Relaxed point defects in Li2HfSe3 (C2/m)

Each is one defect in a periodic cell, named by the atoms that it adds and removes. Nearby atoms may have rearranged, and its site needn't be the most stable one. Unless it was free, the lattice is the bulk crystal's, which may come from another functional.

Li in place of one Se atom (Hf8Li17Se23, charge +3), loosely relaxed in r2SCAN+rVV10:
48
Lattice="-5.5445 -5.7527 6.3319 -5.5445 5.7527 6.3319 -7.7458 -5.7527 -6.3241" pbc="T T T"
Hf -9.187 -3.83 -2.941
Se -7.815 -5.683 -1.655
Se -7.687 -2.023 -1.743
Se -11.05 -7.647 -1.611
Se -11.21 -3.754 -1.521
Li -9.777 -2.036 -0.054
Li -6.648 -3.767 -0.006
Li -9.952 -5.748 0.085
Li -3.36 -1.955 0.077
Li -11.257 0.191 0.927
Se -9.037 -7.757 1.619
Se -8.871 -3.786 1.64
Se -12.224 -1.934 1.64
Se -5.591 -1.908 1.624
Se -8.884 0.006 1.599
Se -2.058 0.096 1.614
Se -12.094 -5.774 1.694
Li -7.736 -5.74 3.122
Hf -11.051 -3.739 3.113
Li -4.518 0.029 3.131
Hf -7.813 1.934 3.133
Li -14.386 -5.717 3.223
Hf -4.446 -3.731 3.16
Hf -14.428 -1.888 3.203
Hf -7.758 -1.914 3.181
Hf -10.927 -7.404 3.392
Li -10.983 -0.175 3.653
Se -13.201 -3.724 4.675
Se -6.59 -3.68 4.744
Se -6.788 0.051 4.687
Se -10 1.999 4.665
Se -6.697 3.762 4.657
Se -16.802 -5.683 4.802
Se -9.956 -5.641 4.82
Se -9.893 -2.049 4.774
Li -5.973 -5.81 5.931
Li -15.219 -3.643 6.013
Li -5.64 -1.662 6.18
Li -12.22 -1.871 6.349
Li -12.237 -5.702 6.351
Li -8.847 0.024 6.379
Li -5.675 1.936 6.405
Li -8.856 -3.76 6.49
Se -11.014 0.067 7.947
Se -11.168 -3.726 7.962
Se -7.797 2.003 8.004
Se -7.779 -1.962 8.059
Hf -10.088 -1.839 9.453

Li in place of one Se atom (Hf8Li17Se23, charge +2, atomic moments summing to 0.4 μB), loosely relaxed in r2SCAN+rVV10:
48
Lattice="-5.5445 -5.7527 6.3319 -5.5445 5.7527 6.3319 -7.7458 -5.7527 -6.3241" pbc="T T T"
Hf -9.015 -3.829 -2.998
Se -7.771 -5.721 -1.639
Se -7.706 -1.99 -1.627
Se -11.004 -7.772 -1.534
Se -11.097 -3.77 -1.542
Li -12.2 -9.508 -0.015
Li -6.623 -3.802 0.016
Li -3.371 -1.992 0.017
Li -9.902 -1.926 0.043
Li -6.631 -0.017 0.044
Li -9.93 -5.761 0.056
Se -9.004 -7.782 1.607
Se -8.805 -0.047 1.623
Se -12.094 -5.782 1.655
Se -8.829 -3.804 1.68
Se -12.203 -1.982 1.661
Se -5.553 -1.947 1.668
Se -2.067 0.038 1.655
Hf -11.03 -3.813 3.132
Hf -4.407 -3.799 3.126
Hf -7.81 1.912 3.113
Li -14.379 -5.75 3.246
Li -7.73 -5.74 3.221
Hf -14.386 -1.912 3.224
Hf -7.738 -1.933 3.22
Li -10.997 -0.138 3.244
Li -4.453 -0.009 3.201
Hf -11.021 -7.544 3.305
Se -10.008 1.937 4.644
Se -13.172 -3.771 4.687
Se -9.918 -2.004 4.727
Se -6.757 0.059 4.691
Se -6.696 3.737 4.67
Se -10.005 -5.738 4.769
Se -6.542 -3.704 4.827
Se -16.784 -5.713 4.86
Li -15.033 -3.945 6.232
Li -8.92 0.03 6.326
Li -5.727 5.289 6.283
Li -8.862 -3.801 6.434
Li -12.17 -1.906 6.356
Li -5.922 -1.453 6.428
Li -5.61 1.927 6.386
Se -11.124 -3.753 7.993
Se -11.026 0.009 8.003
Se -7.779 1.972 7.996
Se -7.81 -1.959 8.057
Hf -10.022 -1.905 9.542

Hf in place of one Se atom (Hf9Li16Se23, charge +2), loosely relaxed in r2SCAN+rVV10:
48
Lattice="-5.5445 -5.7527 6.3319 -5.5445 5.7527 6.3319 -7.7458 -5.7527 -6.3241" pbc="T T T"
Hf -8.896 -3.905 -3.046
Se -11.085 -7.647 -1.546
Se -11.086 -3.855 -1.544
Se -7.726 -2.072 -1.541
Li -9.781 -2.227 -0.086
Li -10.107 -5.754 0.111
Li -3.348 -1.875 0.15
Li -6.721 0.008 0.052
Li -6.699 -3.834 0.248
Li -11.142 0.006 0.631
Se -12.198 -9.579 1.747
Se -8.93 -7.702 1.717
Se -8.93 -3.802 1.716
Se -12.196 -1.915 1.746
Se -5.646 -1.898 1.691
Se -2.218 0.002 1.703
Se -12.195 -5.748 1.751
Se -9.002 0.004 1.774
Li -14.465 -5.744 3.227
Li -7.746 -5.748 3.219
Hf -4.438 -3.758 3.169
Hf -11.098 -7.608 3.266
Hf -11.101 -3.892 3.268
Hf -7.773 -1.964 3.256
Hf -14.437 -1.836 3.284
Li -4.513 0.002 3.263
Hf -7.773 1.965 3.255
Hf -11.249 0.006 3.423
Se -16.71 -5.747 4.65
Se -10.066 -5.75 4.811
Se -13.267 -3.66 4.791
Se -6.645 -3.727 4.78
Se -10.063 -1.918 4.805
Se -6.825 0.003 4.804
Se -10.061 1.924 4.798
Se -6.648 3.73 4.78
Li -6.011 -5.753 6.173
Li -15.322 -3.518 6.237
Li -5.625 -1.85 6.329
Li -5.621 1.86 6.327
Li -8.887 -3.872 6.488
Li -12.244 -1.91 6.591
Li -8.8 0.006 6.563
Se -11.188 -3.847 8.025
Se -7.799 -2.069 8.02
Se -11.02 0.003 8.039
Se -7.795 2.08 8.016
Hf -9.993 -1.984 9.508

Hf in place of one Se atom (Hf9Li16Se23, charge +4), loosely relaxed in r2SCAN+rVV10:
48
Lattice="-5.5445 -5.7527 6.3319 -5.5445 5.7527 6.3319 -7.7458 -5.7527 -6.3241" pbc="T T T"
Hf -8.973 -3.722 -3.042
Se -11.101 -7.448 -1.772
Se -11.144 -3.658 -1.59
Se -7.775 -1.922 -1.571
Se -8.026 -5.662 -1.441
Li -6.653 -3.793 0.028
Li -9.95 -1.956 -0.038
Li -10.111 -5.749 0.069
Li -3.323 -1.87 0.099
Se -9.373 -8.207 1.412
Se -8.57 -0.132 1.511
Hf -10.93 0.94 1.542
Se -12.189 -5.65 1.609
Se -8.861 -3.799 1.621
Se -5.554 -1.957 1.594
Se -1.994 0.165 1.56
Se -11.968 -1.525 1.888
Li -4.497 0.09 3.05
Hf -11.322 -7.566 3.126
Hf -4.37 -3.683 3.14
Hf -14.408 -1.734 3.144
Li -7.677 -5.612 3.198
Hf -10.929 -3.869 3.201
Hf -7.684 -2.037 3.219
Hf -7.832 1.776 3.182
Li -14.355 -5.66 3.251
Li -11.358 -0.535 4.186
Se -10.238 1.711 4.306
Se -9.975 -5.884 4.624
Se -13.138 -3.631 4.606
Se -6.754 3.736 4.579
Se -6.515 -3.756 4.741
Se -6.763 -0.008 4.715
Se -9.763 -2.178 4.839
Se -16.715 -5.381 5.245
Li -15.286 -3.417 5.534
Li -5.826 -5.915 6.042
Li -12.1 -5.685 6.114
Li -5.679 1.873 6.206
Li -5.609 -1.829 6.328
Li -8.832 -0.041 6.412
Li -8.79 -3.845 6.466
Li -12.452 -1.914 6.52
Se -11.195 -3.765 7.888
Se -10.957 0.048 8.021
Se -7.713 2.057 7.998
Se -7.795 -1.887 8.06
Hf -10.104 -2.028 9.37

Hf in place of one Se atom (Hf9Li16Se23, charge +6), loosely relaxed in r2SCAN+rVV10:
48
Lattice="-5.5445 -5.7527 6.3319 -5.5445 5.7527 6.3319 -7.7458 -5.7527 -6.3241" pbc="T T T"
Hf -9.07 -3.691 -3.001
Se -7.292 -5.614 -2.289
Se -10.976 -7.498 -1.704
Se -11.114 -3.837 -1.615
Se -7.663 -2.024 -1.626
Li -9.807 -2.02 -0.11
Li -6.582 -3.791 0.048
Li -10.125 -5.741 0.217
Li -3.259 -1.87 0.162
Se -12.257 -2.479 1.397
Hf -12.043 -0.058 1.421
Se -1.511 0.166 1.382
Se -9.058 -7.763 1.587
Se -8.899 -3.81 1.6
Se -5.636 -1.873 1.616
Se -9.363 0.043 1.725
Se -12.152 -5.869 1.779
Li -7.781 -5.798 2.935
Hf -7.838 -1.933 3.107
Hf -7.866 1.978 3.14
Hf -4.498 -3.659 3.156
Hf -14.424 -1.998 3.187
Li -4.701 0.043 3.194
Li -14.311 -5.713 3.289
Hf -10.95 -3.909 3.259
Hf -10.896 -7.459 3.43
Li -10.416 0.01 4.035
Se -6.891 0.022 4.609
Se -13.188 -3.665 4.733
Se -6.594 -3.488 4.724
Se -6.653 3.655 4.662
Se -9.859 -5.69 4.844
Se -9.868 -2.156 4.828
Se -9.861 2.154 4.882
Se -17.017 -5.615 5.115
Li -6.251 -5.679 5.401
Li -15.344 -3.663 6.046
Li -5.585 -1.593 6.187
Li -5.807 1.663 6.199
Li -12.18 -5.701 6.28
Li -12.122 -1.86 6.372
Li -8.785 -3.768 6.511
Li -8.778 0.005 6.499
Se -11.193 -3.765 7.954
Se -10.968 0.064 8.016
Se -7.807 1.972 8.043
Se -7.769 -1.903 8.082
Hf -10.102 -1.947 9.44

Hf in place of one Se atom (Hf9Li16Se23, charge -2), loosely relaxed in r2SCAN+rVV10:
48
Lattice="-5.5445 -5.7527 6.3319 -5.5445 5.7527 6.3319 -7.7458 -5.7527 -6.3241" pbc="T T T"
Hf -8.369 -3.711 -3.559
Se -10.932 -7.615 -1.682
Se -7.721 -5.724 -1.7
Se -11.055 -3.775 -1.612
Se -7.821 -1.958 -1.571
Li -9.883 -5.632 -0.13
Li -6.624 -3.844 -0.012
Li -9.978 -2.041 0.058
Li -3.379 -2.022 0.056
Li -6.595 -0.105 0.057
Li -13.318 -0.153 0.258
Hf -11.942 -8.788 0.65
Se -9.3 -8.166 1.443
Se -12.107 -5.974 1.466
Se -12.155 -2.108 1.612
Se -2.13 0.02 1.648
Se -8.771 -3.944 1.71
Se -5.579 -1.993 1.672
Se -8.768 -0.17 1.723
Li -11.17 0.259 2.974
Hf -11.024 -4.179 3.101
Hf -14.29 -1.859 3.092
Li -14.369 -5.752 3.187
Li -7.837 -5.84 3.195
Li -4.455 0.066 3.153
Hf -7.865 1.897 3.166
Hf -11.194 -7.699 3.309
Hf -4.408 -3.749 3.267
Hf -7.724 -2.026 3.315
Se -13.178 -3.809 4.623
Se -9.919 -2.101 4.678
Se -6.734 0.091 4.665
Se -6.79 3.827 4.692
Se -9.975 1.864 4.751
Se -9.996 -5.794 4.858
Se -16.786 -5.627 5.001
Se -6.355 -3.442 5.122
Li -14.875 -4.458 6.197
Li -12.054 -1.872 6.175
Li -9.048 -0.009 6.337
Li -5.517 1.977 6.254
Li -8.915 -3.796 6.41
Li -6.362 -1.265 6.539
Se -11.199 -3.684 8.014
Se -7.803 1.958 8.022
Se -7.967 -1.884 8.104
Se -11.066 0.049 8.142
Hf -10.028 -1.957 9.7

Hf in place of one Se atom (Hf9Li16Se23, charge -4), loosely relaxed in r2SCAN+rVV10:
48
Lattice="-5.5445 -5.7527 6.3319 -5.5445 5.7527 6.3319 -7.7458 -5.7527 -6.3241" pbc="T T T"
Hf -8.527 -4.198 -2.746
Se -7.759 -1.779 -1.791
Se -11.051 -7.727 -1.589
Se -11.03 -3.767 -1.608
Hf -6.886 -5.778 -0.942
Li -10.05 -5.75 -0.179
Li -6.793 -3.081 -0.021
Li -9.969 -1.932 -0.041
Li -3.299 -1.849 0.09
Se -12.245 -9.475 1.543
Se -8.799 -7.652 1.5
Se -8.816 -3.836 1.514
Se -12.246 -2.026 1.528
Se -8.816 0.013 1.535
Se -12.067 -5.743 1.576
Se -5.581 -1.849 1.722
Se -2.054 0.01 1.745
Li -11.166 -0.013 2.676
Li -14.491 -5.765 3.035
Hf -11.013 -7.728 3.06
Hf -11.026 -3.753 3.064
Hf -4.36 -3.74 3.101
Li -7.767 -5.736 3.203
Hf -7.988 -1.958 3.199
Li -4.325 0.008 3.223
Hf -7.977 1.981 3.198
Hf -14.116 -1.595 3.554
Se -13.327 -3.994 4.536
Se -16.793 -5.749 4.669
Se -10.002 -5.741 4.679
Se -6.689 -3.755 4.673
Se -10.228 -1.753 4.668
Se -6.824 0.013 4.724
Se -10.215 1.797 4.676
Se -6.681 3.773 4.669
Li -12.179 -5.761 6.178
Li -5.629 -5.739 6.343
Li -15.508 -3.804 6.297
Li -12.342 -2.709 6.294
Li -5.606 -1.87 6.308
Li -5.572 1.872 6.276
Li -8.808 -3.918 6.439
Li -8.747 0.004 6.505
Se -11.037 0.02 7.941
Se -7.826 -2.007 7.96
Se -7.811 2.041 7.976
Se -11.128 -3.888 8.055
Hf -9.917 -1.991 9.426

Hf in place of one Se atom (Hf9Li16Se23, charge +3, atomic moments summing to 0.6 μB), relaxed in r2SCAN+rVV10:
48
Lattice="-5.5445 -5.7527 6.3319 -5.5445 5.7527 6.3319 -7.7458 -5.7527 -6.3241" pbc="T T T"
Hf -8.934 -3.889 -3.07
Se -11.071 -7.65 -1.546
Se -11.071 -3.851 -1.545
Se -7.727 -2.094 -1.544
Li -9.781 -2.234 -0.072
Li -6.725 0.006 0.013
Li -10.087 -5.749 0.169
Li -6.698 -3.82 0.221
Li -3.36 -1.861 0.163
Li -11.141 0.004 0.649
Se -8.931 -7.69 1.734
Se -12.201 -5.747 1.743
Se -8.932 -3.809 1.735
Se -5.643 -1.911 1.69
Se -2.206 0.005 1.677
Se -12.215 -9.593 1.759
Se -12.211 -1.904 1.756
Se -8.993 0.004 1.77
Li -7.763 -5.749 3.229
Hf -4.46 -3.78 3.171
Hf -7.756 -1.95 3.242
Li -4.485 0.003 3.244
Hf -7.758 1.954 3.243
Hf -11.1 -7.613 3.258
Li -14.441 -5.749 3.292
Hf -11.102 -3.884 3.26
Hf -14.477 -1.852 3.261
Hf -11.263 0.004 3.46
Se -16.735 -5.748 4.671
Se -10.081 -5.75 4.811
Se -6.646 -3.728 4.766
Se -13.27 -3.648 4.789
Se -10.039 -1.921 4.814
Se -6.816 0.002 4.775
Se -10.04 1.93 4.815
Se -6.649 3.734 4.769
Li -5.98 -5.75 6.143
Li -15.324 -3.513 6.257
Li -5.618 -1.841 6.321
Li -5.615 1.849 6.32
Li -8.901 -3.882 6.496
Li -12.241 -1.925 6.558
Li -8.78 0.002 6.56
Se -11.186 -3.833 8.025
Se -7.805 -2.061 8.032
Se -11.018 0.004 8.02
Se -7.803 2.071 8.028
Hf -10.011 -1.963 9.509

Hf in place of one Se atom (Hf9Li16Se23, charge +5, atomic moments summing to 0.5 μB), loosely relaxed in r2SCAN+rVV10:
48
Lattice="-5.5445 -5.7527 6.3319 -5.5445 5.7527 6.3319 -7.7458 -5.7527 -6.3241" pbc="T T T"
Hf -9.162 -3.738 -2.928
Se -11.102 -7.458 -1.766
Se -7.747 -1.963 -1.633
Se -8.04 -5.645 -1.45
Se -11.247 -3.656 -1.526
Li -6.648 -3.793 0.019
Li -9.907 -1.985 -0.038
Li -10.111 -5.764 0.072
Li -3.293 -1.818 0.186
Se -9.377 -8.234 1.382
Se -8.495 -0.158 1.469
Hf -10.814 0.845 1.502
Se -12.168 -5.68 1.627
Se -8.849 -3.806 1.617
Se -5.547 -1.959 1.587
Se -1.998 0.187 1.581
Se -11.973 -1.537 1.855
Li -4.529 0.068 3.045
Hf -4.366 -3.678 3.132
Hf -11.217 -7.513 3.181
Li -7.648 -5.586 3.198
Hf -10.931 -3.823 3.172
Hf -7.676 -2.062 3.222
Hf -14.42 -1.734 3.156
Hf -7.797 1.806 3.17
Li -14.323 -5.655 3.251
Li -11.399 -0.593 4.172
Se -10.279 1.634 4.201
Se -9.945 -5.859 4.631
Se -13.118 -3.611 4.606
Se -6.786 3.756 4.585
Se -6.796 0.004 4.707
Se -6.493 -3.748 4.758
Se -9.753 -2.184 4.833
Se -16.705 -5.428 5.214
Li -15.289 -3.453 5.495
Li -5.819 -5.911 6.064
Li -12.081 -5.67 6.09
Li -5.739 1.861 6.249
Li -5.622 -1.75 6.269
Li -8.839 -0.058 6.426
Li -8.766 -3.815 6.481
Li -12.488 -1.895 6.539
Se -11.196 -3.738 7.895
Se -10.975 0.066 7.999
Se -7.708 2.057 8.006
Se -7.807 -1.882 8.108
Hf -10.136 -1.962 9.378

Hf in place of one Se atom (Hf9Li16Se23, charge -1, atomic moments summing to 0.6 μB), relaxed in r2SCAN+rVV10:
48
Lattice="-5.5445 -5.7527 6.3319 -5.5445 5.7527 6.3319 -7.7458 -5.7527 -6.3241" pbc="T T T"
Hf -8.414 -3.703 -3.534
Se -10.942 -7.619 -1.674
Se -7.731 -5.705 -1.693
Se -11.048 -3.782 -1.613
Se -7.816 -1.973 -1.565
Li -9.885 -5.625 -0.132
Li -6.626 -3.848 0.025
Li -9.97 -2.051 0.049
Li -3.374 -2.001 0.06
Li -6.573 -0.098 0.06
Li -13.338 -0.221 0.188
Hf -11.933 -8.792 0.634
Se -9.309 -8.148 1.451
Se -12.096 -5.983 1.493
Se -12.136 -2.092 1.627
Se -2.115 0.038 1.625
Se -8.778 -3.916 1.719
Se -5.566 -1.979 1.702
Se -8.767 -0.167 1.706
Li -11.184 0.246 2.984
Hf -11.046 -4.129 3.098
Hf -14.294 -1.85 3.113
Li -14.378 -5.757 3.199
Li -7.803 -5.817 3.198
Hf -4.376 -3.77 3.249
Li -4.449 0.076 3.162
Hf -7.889 1.912 3.17
Hf -11.192 -7.736 3.34
Hf -7.73 -2.006 3.309
Se -13.171 -3.796 4.629
Se -9.932 -2.103 4.678
Se -6.75 0.096 4.664
Se -6.786 3.816 4.686
Se -10 -5.798 4.792
Se -9.976 1.861 4.777
Se -16.772 -5.634 4.989
Se -6.371 -3.487 5.091
Li -14.879 -4.437 6.193
Li -12.057 -1.867 6.183
Li -9.044 -0.015 6.348
Li -5.512 1.975 6.259
Li -8.926 -3.803 6.411
Li -6.345 -1.269 6.539
Se -11.206 -3.694 8.009
Se -7.791 1.95 8.01
Se -7.968 -1.882 8.095
Se -11.054 0.043 8.14
Hf -10.029 -1.98 9.691

Hf in place of one Li atom (Hf9Li15Se24, charge +2, atomic moments summing to 0.6 μB), loosely relaxed in r2SCAN+rVV10:
48
Lattice="-5.5445 -5.7527 6.3319 -5.5445 5.7527 6.3319 -7.7458 -5.7527 -6.3241" pbc="T T T"
Li -7.769 -5.754 -6.241
Hf -8.856 -3.9 -3.163
Se -7.756 -1.924 -1.655
Se -11.033 -7.734 -1.619
Se -7.782 -5.754 -1.622
Se -11.031 -3.766 -1.619
Li -9.947 -5.752 -0.09
Li -3.357 -1.852 -0.113
Li -6.612 -3.899 0.106
Li -10.017 -1.957 0.104
Li -6.573 0.002 0.111
Se -12.227 -9.523 1.62
Se -8.888 -7.694 1.614
Se -12.186 -5.752 1.615
Se -8.89 -3.81 1.613
Se -12.227 -1.984 1.62
Se -5.559 -1.99 1.619
Se -8.772 0.003 1.619
Se -2.187 0.003 1.615
Hf -11.009 -7.716 3.144
Hf -11.013 -3.793 3.148
Li -11.063 0 3.124
Hf -14.405 -5.751 3.167
Li -7.758 -5.752 3.163
Hf -4.5 -3.791 3.182
Hf -14.402 -1.851 3.164
Hf -7.767 -1.919 3.162
Li -4.449 0.002 3.202
Hf -7.751 1.921 3.163
Se -16.618 -5.752 4.722
Se -10.092 -5.755 4.706
Se -13.303 -3.824 4.68
Se -6.624 -3.809 4.71
Se -9.956 -1.989 4.713
Se -6.74 -0.001 4.707
Se -9.953 1.99 4.709
Se -6.621 3.811 4.71
Li -8.9 -3.899 6.22
Li -5.497 -1.958 6.227
Li -8.936 0.001 6.216
Li -5.495 1.96 6.221
Li -15.561 -3.792 6.433
Li -12.158 -1.85 6.439
Se -11.102 -3.759 7.948
Se -7.754 -1.93 7.978
Se -10.966 0.004 7.952
Se -7.755 1.929 7.979
Hf -10.042 -1.953 9.511

Hf in place of one Li atom (Hf17Li31Se48, charge +3), relaxed in r2SCAN+rVV10:
96
Lattice="-13.2903 0 0.0078 2.2219 11.5055 -6.33 2.2219 -11.5055 -6.33" pbc="T T T"
Se 2.294 0.022 -11.052
Se -7.778 -1.964 -11.01
Se -1.134 -1.978 -11.016
Se -4.318 0.022 -11.04
Se -7.785 2.003 -11.009
Se -1.125 1.992 -11.04
Hf -6.621 -3.83 -9.495
Hf 0 -3.83 -9.49
Hf 3.334 -1.957 -9.495
Hf -3.311 -1.928 -9.491
Li -6.626 -0.002 -9.502
Li 0.004 -0.002 -9.481
Hf 3.335 1.815 -9.496
Hf -3.311 1.89 -9.492
Hf -6.543 3.786 -9.493
Hf -0.078 3.787 -9.49
Se -8.81 -7.747 -7.951
Se -2.165 -7.748 -7.952
Se -5.605 -5.753 -7.955
Se 1.035 -5.753 -7.952
Se -8.81 -3.758 -7.951
Se -2.164 -3.757 -7.953
Se -5.487 -1.978 -7.967
Se 1.157 -1.964 -7.973
Se 1.164 2.003 -7.975
Se -8.854 3.848 -7.982
Se -2.163 3.796 -7.955
Se -5.631 5.753 -7.95
Se 1.134 5.753 -7.975
Se -8.854 7.657 -7.982
Se -2.163 7.71 -7.956
Se -8.915 0.022 -7.932
Se -2.304 0.022 -7.943
Se -5.497 1.992 -7.943
Li -1.171 -5.753 -6.454
Li -1.088 -9.625 -6.412
Li -4.422 -7.651 -6.365
Li 2.257 -7.715 -6.446
Li -7.72 -5.753 -6.402
Li -4.422 -3.854 -6.365
Li 2.258 -3.79 -6.447
Li -1.088 -1.881 -6.412
Li -7.732 -9.591 -6.328
Li -7.732 -1.914 -6.328
Li -4.422 0 -6.327
Li 2.223 0 -6.331
Li -1.111 1.914 -6.326
Li -4.421 3.854 -6.289
Li -1.123 5.753 -6.252
Li -4.421 7.652 -6.289
Li -1.112 9.592 -6.326
Li -7.756 1.881 -6.241
Li -11.102 3.79 -6.207
Li -7.672 5.753 -6.2
Li -11.101 7.716 -6.207
Li -7.756 9.625 -6.242
Se -6.68 -7.71 -4.698
Se 0.011 -7.657 -4.672
Se -9.978 -5.753 -4.679
Se -3.213 -5.753 -4.704
Se -6.681 -3.795 -4.699
Se 0.01 -3.848 -4.672
Se -10.007 -2.002 -4.679
Se -3.347 -1.991 -4.71
Se -6.54 -0.022 -4.71
Se 0.072 -0.022 -4.722
Se -10 1.964 -4.68
Se -3.356 1.978 -4.687
Se -6.679 3.757 -4.701
Se -0.034 3.759 -4.702
Se -9.878 5.753 -4.701
Se -3.239 5.753 -4.699
Se -6.679 7.749 -4.701
Se -0.034 7.747 -4.702
Li -5.533 -5.753 -3.162
Hf 1.112 -5.753 -3.166
Hf -8.765 -3.786 -3.164
Hf -2.3 -3.786 -3.16
Hf -5.533 -1.89 -3.161
Hf -12.178 -1.815 -3.158
Li -8.848 0.002 -3.173
Li -2.218 0.002 -3.151
Hf -5.533 1.928 -3.162
Hf 1.112 1.957 -3.166
Hf -8.844 3.83 -3.164
Hf -2.222 3.83 -3.159
Li -12.178 5.753 -3.158
Li -5.533 5.753 -3.162
Se -7.718 -1.991 -1.613
Se -1.058 -2.003 -1.645
Se -11.137 -0.022 -1.602
Se -4.526 -0.022 -1.613
Se -7.709 1.978 -1.637
Se -1.065 1.964 -1.643
Li -6.644 0 0.003
Li 0.002 0 -0.001

Li in place of one Hf atom (Hf15Li33Se48, charge -3), relaxed in r2SCAN+rVV10:
96
Lattice="-13.2903 0 0.0078 2.2219 11.5055 -6.33 2.2219 -11.5055 -6.33" pbc="T T T"
Li -2.195 0.006 -12.63
Li -8.855 0.058 -12.536
Se 2.262 -0.068 -11.092
Se -7.711 1.97 -11.06
Se -7.774 -1.998 -11.025
Se -1.138 -2.002 -11.023
Se -4.326 0.005 -11.026
Se -1.138 1.984 -11.027
Li -3.313 -5.749 -9.49
Hf -6.679 -3.832 -9.468
Hf 0.053 -3.832 -9.512
Hf -3.313 -1.917 -9.489
Hf 3.332 -1.74 -9.493
Li -6.718 0.052 -9.484
Li 0.091 0.051 -9.494
Li 3.332 1.921 -9.492
Hf -3.313 2 -9.49
Hf -6.785 3.742 -9.492
Hf 0.159 3.742 -9.486
Li 3.332 5.661 -9.493
Se -8.812 -7.734 -7.97
Se -2.17 -7.745 -7.959
Se -8.835 -3.816 -7.992
Se -2.159 -3.779 -7.968
Se -5.488 -2.002 -7.956
Se 1.148 -1.998 -7.954
Se -2.299 0.005 -7.953
Se -5.487 1.984 -7.953
Se -2.177 3.81 -7.977
Se -5.571 5.766 -7.971
Se -8.809 7.746 -7.951
Se -5.603 -5.761 -7.943
Se 1.017 -5.765 -7.939
Se -8.888 -0.068 -7.887
Se 1.086 1.97 -7.92
Se -8.787 3.848 -7.923
Se 1.023 5.769 -7.931
Se -2.164 7.772 -7.948
Li -11.007 3.77 -6.457
Li -7.816 -1.915 -6.399
Li -1.106 -1.908 -6.351
Li 2.229 0.056 -6.442
Li -7.806 1.927 -6.448
Li -1.051 1.966 -6.423
Li -4.404 3.839 -6.377
Li -7.735 5.697 -6.406
Li -4.444 -7.666 -6.272
Li -7.746 -5.747 -6.331
Li -11.045 -3.831 -6.33
Li -4.391 -3.844 -6.309
Li -4.431 0.006 -6.349
Li -1.102 5.758 -6.319
Li -4.457 7.662 -6.34
Li 2.198 7.674 -6.319
Li -7.742 9.598 -6.298
Li -1.041 -9.578 -6.201
Li -7.796 -9.539 -6.226
Li 2.157 -7.736 -6.191
Li -1.113 -5.809 -6.243
Li -1.032 9.591 -6.25
Se -6.67 -7.695 -4.672
Se -0.061 -7.658 -4.725
Se -9.871 -5.736 -4.718
Se -3.277 -5.739 -4.678
Se -0.039 -3.759 -4.698
Se -6.684 -3.734 -4.701
Se -10.006 -1.987 -4.671
Se -3.353 -1.96 -4.687
Se -6.556 0.009 -4.706
Se 0.094 0.003 -4.708
Se -9.999 1.979 -4.681
Se -3.356 1.983 -4.692
Se -6.678 3.761 -4.69
Se -0.035 3.771 -4.679
Se -9.865 5.74 -4.711
Se -3.245 5.745 -4.707
Se -6.689 7.727 -4.681
Se -0.013 7.69 -4.657
Li -5.535 -5.747 -3.159
Hf -2.224 -3.867 -3.18
Hf -5.535 -1.904 -3.159
Hf 1.11 -1.926 -3.163
Li -8.87 -0.001 -3.165
Li -2.2 -0.001 -3.154
Hf -5.535 1.925 -3.16
Hf 1.11 1.918 -3.164
Hf -8.857 3.833 -3.16
Hf -2.213 3.833 -3.158
Li 1.11 5.745 -3.164
Hf -8.845 -3.867 -3.14
Se -7.716 -1.96 -1.632
Se -1.064 -1.987 -1.648
Se -11.164 0.003 -1.61
Se -4.514 0.009 -1.613
Se -7.714 1.983 -1.628
Se -1.071 1.979 -1.639
